Relaxed point defects in YSrCa2Ni8 (R3m)

Each is one defect in a periodic cell, named by the atoms that it adds and removes. Nearby atoms may have rearranged, and its site needn't be the most stable one. Unless it was free, the lattice is the bulk crystal's, which may come from another functional.

One interstitial H atom (Ca2HNi8SrY), relaxed in r2SCAN with the lattice free:
13
Lattice="2.5444 4.4071 0 2.5444 -4.4071 0 0 11.7522 -8.4625" pbc="T T T"
Y 2.544 7.345 -8.42
Ni 1.261 9.542 -6.96
Ni 3.827 9.542 -6.96
Ni 2.544 11.765 -6.96
Ca 2.544 7.345 -5.29
Ni 2.544 4.407 -4.967
Sr 2.544 1.469 -4.226
H 2.544 4.407 -3.305
Ni 1.237 3.653 -2.509
Ni 3.85 3.653 -2.509
Ni 2.544 5.915 -2.509
Ca 2.544 1.469 -1.057
Ni 2.544 -1.469 -0.501
